Relaxed crystal structures

Hg2Ge2AsP3 (C2), relaxed in r2SCAN:
{"group": "C2", "cell": {"a": 12.421, "b": 5.773, "c": 5.803, "beta": 117.37}, "sites": [["Hg", "4c", 0.1303, 0, 0.8684], ["Ge", "4c", 0.1263, 0.4854, 0.38], ["As", "2a", 0, 0.7164, 0], ["P", "2b", 0, 0.2701, 0.5], ["P", "4c", 0.2494, 0.2365, 0.282]]}

Mg2HgTe3 (Cc), relaxed in r2SCAN:
{"group": "Cc", "cell": {"a": 7.956, "b": 13.78, "c": 7.975, "beta": 109.57}, "sites": [["Mg", "4a", 0, 0.0827, 0], ["Mg", "4a", 0.0041, 0.2496, 0.5006], ["Hg", "4a", 0.0024, 0.4157, 0.9993], ["Te", "4a", 0.3737, 0.0854, 0.1207], ["Te", "4a", 0.3766, 0.2532, 0.6287], ["Te", "4a", 0.3832, 0.4162, 0.1281]]}
